Relaxed surfaces of Zr3B4Ag2 (R-3m)

Miller indices refer to the conventional cell with roughly a = 3.2 Å, c = 42.3 Å. A slab's termination, or an adsorbate's site, needn't be the most stable one. Unless it was free, the lattice is the bulk crystal's, which may come from another functional.

A (0001) slab (2 Ag, 4 B and 3 Zr atoms), relaxed in r2SCAN:
9
Lattice="3.1624 0 0 -1.5812 2.7387 0 0 0 26.8108" pbc="T T F"
Ag 0 0 7.556
Zr 0 1.826 9.891
B 0 0 11.626
B 1.581 0.913 11.619
Zr 0 1.826 13.405
B 0 0 15.191
B 1.581 0.913 15.185
Zr 0 1.826 16.919
Ag 1.581 0.913 19.255
